Relaxed structures: Pbam Pb3O4(100) on Pn-3m SiC2N4(110)

2 cells of Pb3O4(100) on 1 of SiC2N4(110), with [001] along [001]; the film is strained by −3.5% and −5.0% in the plane and +2.5% along its normal. The learned potential PET-MAD placed the film on the substrate, for up to three pairs of terminations. DFT then relaxed up to 6 Å on each side of the interface, with the rest of the substrate held and the rest of the film rigid, and the same atoms of each slab alone.

The interface (16 C, 32 N, 56 O, 42 Pb and 8 Si atoms), relaxed in r2SCAN+rVV10:
154
Lattice="6.6394 0 0 0 9.3895 0 0 0 56" pbc="T T F"
N 1.834 4.974 6.662
C 1.459 5.056 7.779
N 1.134 5.14 9.004
N 4.663 1.501 9.885
C 5.068 2.673 10.001
N 5.458 6.465 10.024
N 5.552 3.739 10.072
Si 6.593 5.148 10.108
C 4.733 7.362 10.239
N 3.877 8.237 10.483
Si 3.689 0.442 10.637
N 2.428 1.003 11.538
N 0.524 5.235 11.698
C 1.696 0.453 12.362
C 1.457 4.982 12.424
N 0.966 0 13.17
N 2.354 4.695 13.17
Si 0 0 14.536
N 5.674 1.366 14.536
C 4.98 2.347 14.536
N 4.286 3.329 14.536
Si 3.32 4.695 14.536
N 4.286 6.061 14.536
C 4.98 7.042 14.536
N 5.674 8.024 14.536
N 0.966 0 15.902
N 2.354 4.695 15.902
C 1.66 0 16.883
C 1.66 4.695 16.883
N 2.354 0 17.864
N 0.966 4.695 17.864
Si 3.32 0 19.23
N 4.286 1.366 19.23
C 4.98 2.347 19.23
N 5.674 3.329 19.23
Si 0 4.695 19.23
N 5.674 6.061 19.23
C 4.98 7.042 19.23
N 4.286 8.024 19.23
N 2.309 0.067 20.572
N 0.969 4.704 20.606
C 1.164 0.021 20.95
N 0.021 9.387 21.363
C 1.448 4.343 21.651
N 1.908 3.989 22.711
N 5.131 7.56 22.763
Si 6.255 8.806 22.929
C 4.707 6.453 22.994
N 4.267 5.342 23.134
N 4.142 2.624 23.487
C 4.847 1.671 23.63
Si 3.299 4.085 23.694
N 1.014 8.283 23.688
N 5.565 0.701 23.828
C 1.908 8.766 24.381
N 2.753 9.234 25.098
O 2.83 4.185 25.243
O 4.701 6.601 25.847
O 6.094 3.663 26.119
O 1.236 6.661 26.104
Pb 1.369 2.691 26.288
Pb 4.573 8.759 26.42
Pb 2.987 5.792 26.873
Pb 6.272 5.582 26.993
Pb 1.134 8.701 27.482
O 1.531 4.417 27.835
Pb 4.616 2.615 27.884
O 3.134 7.712 27.972
O 4.488 4.872 28.148
O 6.405 7.152 28.47
O 4.713 0.238 29.542
O 6.202 2.766 29.534
O 1.378 0.128 29.639
O 3.148 2.821 29.762
Pb 4.63 7.403 29.994
Pb 1.333 4.035 30.13
Pb 3.018 0.958 30.83
Pb 6.363 0.973 30.81
Pb 1.363 7.33 30.91
Pb 4.664 4.036 31.23
O 3.03 8.522 31.822
O 6.35 8.522 31.822
O 1.369 1.847 31.918
O 4.689 1.847 31.918
O 1.369 6.538 33.109
O 4.689 6.538 33.109
O 3.03 3.825 33.21
O 6.349 3.825 33.21
Pb 1.361 8.692 34.199
Pb 4.681 8.692 34.199
Pb 1.371 2.674 34.328
Pb 4.691 2.674 34.328
Pb 3.027 5.683 34.256
Pb 6.347 5.683 34.256
O 3.023 7.536 35.312
O 6.343 7.536 35.312
O 1.367 4.825 35.406
O 4.686 4.825 35.406
O 1.367 0.135 36.6
O 4.687 0.135 36.6
O 3.027 2.843 36.696
O 6.346 2.843 36.696
Pb 3.028 0.987 37.75
Pb 6.348 0.987 37.75
Pb 1.372 7.37 37.682
Pb 4.692 7.37 37.682
Pb 1.365 3.998 37.807
Pb 4.685 3.998 37.807
O 3.03 8.522 38.799
O 6.35 8.522 38.799
O 1.369 1.847 38.896
O 4.689 1.847 38.896
O 1.369 6.538 40.086
O 4.689 6.538 40.086
O 3.03 3.825 40.188
O 6.349 3.825 40.188
Pb 3.027 5.683 41.233
Pb 6.347 5.683 41.233
Pb 1.361 8.692 41.176
Pb 4.681 8.692 41.176
Pb 1.371 2.674 41.305
Pb 4.691 2.674 41.305
O 3.023 7.536 42.289
O 6.343 7.536 42.289
O 1.367 4.825 42.383
O 4.686 4.825 42.383
O 1.367 0.135 43.578
O 4.687 0.135 43.578
O 3.027 2.843 43.674
O 6.346 2.843 43.674
Pb 3.029 0.987 44.709
Pb 6.348 0.987 44.709
Pb 1.372 7.345 44.688
Pb 4.691 7.345 44.688
Pb 1.367 4.015 44.766
Pb 4.686 4.015 44.766
O 3.029 8.522 45.763
O 6.349 8.522 45.763
O 1.37 1.854 45.865
O 4.689 1.854 45.865
O 3.028 3.83 47.139
O 6.348 3.83 47.139
O 1.367 6.549 47.103
O 4.687 6.549 47.103
Pb 1.366 8.632 48.084
Pb 4.686 8.632 48.084
Pb 1.37 2.697 48.164
Pb 4.69 2.697 48.164
Pb 3.027 5.691 48.352
Pb 6.347 5.691 48.352
O 3.027 7.632 49.199
O 6.346 7.632 49.199
O 1.368 4.721 49.315
O 4.688 4.721 49.315

The slab of Pn-3m SiC2N4(110) alone (16 C, 32 N and 8 Si atoms), relaxed in r2SCAN+rVV10:
56
Lattice="6.6394 0 0 0 9.3895 0 0 0 32" pbc="T T F"
N 1.834 4.974 6.707
C 1.459 5.056 7.824
N 1.134 5.14 9.049
N 4.663 1.501 9.93
C 5.068 2.673 10.046
N 5.552 3.739 10.117
N 5.458 6.465 10.069
Si 6.593 5.148 10.153
C 4.733 7.362 10.283
N 3.877 8.237 10.527
Si 3.689 0.442 10.681
N 2.428 1.003 11.583
N 0.524 5.235 11.743
C 1.696 0.453 12.406
C 1.457 4.982 12.469
N 0.966 0 13.214
N 2.354 4.695 13.214
Si 0 0 14.58
N 5.674 1.366 14.58
C 4.98 2.347 14.58
N 4.286 3.329 14.58
Si 3.32 4.695 14.58
N 4.286 6.061 14.58
C 4.98 7.042 14.58
N 5.674 8.024 14.58
N 0.966 0 15.946
N 2.354 4.695 15.946
C 1.66 0 16.928
C 1.66 4.695 16.928
N 2.354 0 17.909
N 0.966 4.695 17.909
Si 3.32 0 19.275
N 4.286 1.366 19.275
C 4.98 2.347 19.275
N 5.674 3.329 19.275
Si 0 4.695 19.275
N 5.674 6.061 19.275
C 4.98 7.042 19.275
N 4.286 8.024 19.275
N 2.345 9.38 20.648
N 0.95 4.687 20.658
C 1.554 0.47 21.413
C 1.869 4.7 21.428
N 0.752 0.958 22.184
N 2.8 4.652 22.197
N 4.887 6.345 23.043
C 5.066 7.543 23.088
N 5.244 8.743 23.09
Si 6.552 0.358 23.531
Si 3.607 5.32 23.514
C 5.102 2.851 24.146
N 5.782 1.821 24.172
N 4.427 3.882 24.179
N 2.441 6.495 24.217
C 1.756 7.524 24.196
N 1.068 8.549 24.231

The strained slab of Pbam Pb3O4(100) alone (56 O and 42 Pb atoms), relaxed in r2SCAN+rVV10:
98
Lattice="6.6394 0 0 0 9.3895 0 0 0 38.4" pbc="T T F"
O 1.371 6.636 7.63
O 4.691 6.636 7.63
O 3.03 3.749 7.774
O 6.35 3.749 7.774
Pb 3.031 5.684 8.618
Pb 6.35 5.684 8.618
Pb 1.371 8.664 8.737
Pb 4.691 8.664 8.737
Pb 1.37 2.75 8.898
Pb 4.69 2.75 8.898
O 3.031 7.56 9.792
O 6.351 7.56 9.792
O 1.371 4.832 9.869
O 4.69 4.832 9.869
O 1.371 0.136 11.08
O 4.691 0.136 11.08
O 3.03 2.864 11.2
O 6.35 2.864 11.2
Pb 3.031 1.001 12.234
Pb 6.351 1.001 12.234
Pb 1.372 7.379 12.155
Pb 4.692 7.379 12.155
Pb 1.37 4.027 12.29
Pb 4.69 4.027 12.29
O 3.032 8.531 13.273
O 6.352 8.531 13.273
O 1.371 1.857 13.37
O 4.691 1.857 13.37
O 1.371 6.547 14.561
O 4.69 6.547 14.561
O 3.031 3.834 14.662
O 6.351 3.834 14.662
Pb 3.029 5.692 15.707
Pb 6.349 5.692 15.707
Pb 1.363 8.701 15.651
Pb 4.683 8.701 15.651
Pb 1.373 2.683 15.779
Pb 4.693 2.683 15.779
O 3.025 7.545 16.763
O 6.345 7.545 16.763
O 1.368 4.834 16.858
O 4.688 4.834 16.858
O 1.369 0.144 18.052
O 4.689 0.144 18.052
O 3.028 2.852 18.148
O 6.348 2.852 18.148
Pb 1.374 7.379 19.134
Pb 4.694 7.379 19.134
Pb 3.03 0.996 19.201
Pb 6.349 0.996 19.201
Pb 1.367 4.008 19.259
Pb 4.686 4.008 19.259
O 1.371 1.857 20.347
O 4.691 1.857 20.347
O 3.032 8.531 20.251
O 6.352 8.531 20.251
O 1.371 6.547 21.538
O 4.69 6.547 21.538
O 3.031 3.834 21.639
O 6.351 3.834 21.639
Pb 1.363 8.701 22.628
Pb 4.683 8.701 22.628
Pb 3.029 5.692 22.685
Pb 6.349 5.692 22.685
Pb 1.373 2.683 22.757
Pb 4.693 2.683 22.757
O 3.025 7.545 23.741
O 6.345 7.545 23.741
O 1.368 4.834 23.835
O 4.688 4.834 23.835
O 1.369 0.144 25.029
O 4.689 0.144 25.029
O 3.028 2.852 25.125
O 6.348 2.852 25.125
Pb 1.373 7.355 26.139
Pb 4.693 7.355 26.139
Pb 3.03 0.996 26.161
Pb 6.35 0.996 26.161
Pb 1.369 4.024 26.217
Pb 4.688 4.024 26.217
O 3.031 8.531 27.214
O 6.351 8.531 27.214
O 1.371 1.863 27.317
O 4.691 1.863 27.317
O 3.03 3.84 28.591
O 6.35 3.84 28.591
O 1.369 6.558 28.554
O 4.689 6.558 28.554
Pb 1.368 8.641 29.536
Pb 4.687 8.641 29.536
Pb 1.372 2.706 29.615
Pb 4.692 2.706 29.615
Pb 3.029 5.7 29.804
Pb 6.349 5.7 29.804
O 3.029 7.641 30.651
O 6.348 7.641 30.651
O 1.37 4.73 30.767
O 4.689 4.73 30.767
